Crystal record: Ca2GeSe4 (Cmmm)

This crystal was derived from Ca2SnSe4 (Cmmm; itself a constructed crystal) by replacing Sn by Ge.

We optimised the atoms and lattice with plane-wave r2SCAN in VASP, keeping the symmetry. We then ran the hybrid HSE06 (VASP) on the result. For comparison we relaxed it with PBEsol (VASP) and the machine-learned potential SevenNet-l3i5.

Computing times, on virtual CPUs of a shared AMD EPYC server
Method | k-points | One run
r2SCAN (VASP) | 4×4×7 | 4.1 min on 1 CPU
PBEsol (VASP) | 4×4×7 | 2.1 min on 1 CPU
HLE17 (VASP) | 4×4×7 | 7.2 min on 1 CPU
mBJ (VASP) | 4×4×7 | 4.2 min on 1 CPU
HSE06 (VASP) | 2×2×4 | 3.9 min on 4 CPUs
HSEsol (VASP) | 2×2×4 | 3.6 min on 4 CPUs
SevenNet-l3i5 | n/a | under 1 s on 1 CPU
One run is the wall time to compute the 7-atom cell from scratch, at fixed geometry with those k-points, plus any analysis of its bands, orbitals and charges, which differs between methods.

Optical values are for the mean permittivity over polarisations, from direct transitions, broadened by 0.1 eV or more, and lack excitons, local fields and phonons. They have a k-mesh of their own (6×6×12), which can leave them a few per cent off. In tests on transparent crystals, the index at 589 nm was typically 11% too high in PBEsol and 6% too high in r2SCAN. In tests on known crystals, the index and extinction at 193 nm were typically 0.1 off, and at times 0.6.

{"space_group": "Cmmm (No. 65)", "abc_angstrom": [8.54, 11.688, 3.906], "angles": [90, 90, 90], "sites": [["Ca", "4e", 0.25, 0.25, 0], ["Se", "4g", 0.2911, 0, 0], ["Se", "4j", 0, 0.2764, 0.5], ["Ge", "2c", 0, 0.5, 0.5]]}

Ca has 6 Se at 2.91 to 2.94 Å; Ge has 6 Se at 2.61 to 2.65 Å.

At 0 K, PBEsol finds no imaginary vibration at the zone centre.

Property | Method and value
Band gap (eV) | r2SCAN gives 0.00, HSE06 gives 0.44, PBEsol gives 0.00
Formation energy (eV/atom) | r2SCAN gives −1.285, PBEsol gives −1.120, SevenNet-l3i5 gives −1.161
Volume per atom (Å³) | r2SCAN gives 27.85, PBEsol gives 27.13, SevenNet-l3i5 gives 28.17
Reflectance at 589 nm (%) | r2SCAN gives 20.0, PBEsol gives 20.9
Refractive index at 589 nm | r2SCAN gives 2.51, PBEsol gives 2.61
Extinction coefficient at 193 nm | r2SCAN gives 2.02, PBEsol gives 2.32
Bulk modulus (GPa) | PBEsol gives 39, SevenNet-l3i5 gives 40
Shear modulus (GPa) | PBEsol gives 23, SevenNet-l3i5 gives 21
Debye temperature from elasticity (K) | PBEsol gives 259, SevenNet-l3i5 gives 250
Highest TO phonon at Γ (cm⁻¹) | PBEsol gives 241, SevenNet-l3i5 gives 228

It has no band gap in r2SCAN.